Relaxed surfaces of TaTi2N2Au2 (P63/mmc)

Miller indices refer to the conventional cell with roughly a = 3.0 Å, c = 23.8 Å. A slab's termination, or an adsorbate's site, needn't be the most stable one. Unless it was free, the lattice is the bulk crystal's, which may come from another functional.

A (0001) slab (4 Au, 4 N, 2 Ta and 4 Ti atoms), relaxed in r2SCAN:
14
Lattice="3.0231 0 0 -1.5115 2.618 0 0 0 35.8871" pbc="T T F"
Au 1.512 0.873 7.476
Ti 0 0 9.594
N 0 1.745 10.761
Ta 1.512 0.873 12.118
N 0 1.745 13.47
Ti 0 0 14.62
Au 1.512 0.873 16.755
Au 0 1.745 19.133
Ti 0 0 21.267
N 1.512 0.873 22.417
Ta 0 1.745 23.769
N 1.512 0.873 25.126
Ti 0 0 26.293
Au 0 1.745 28.411
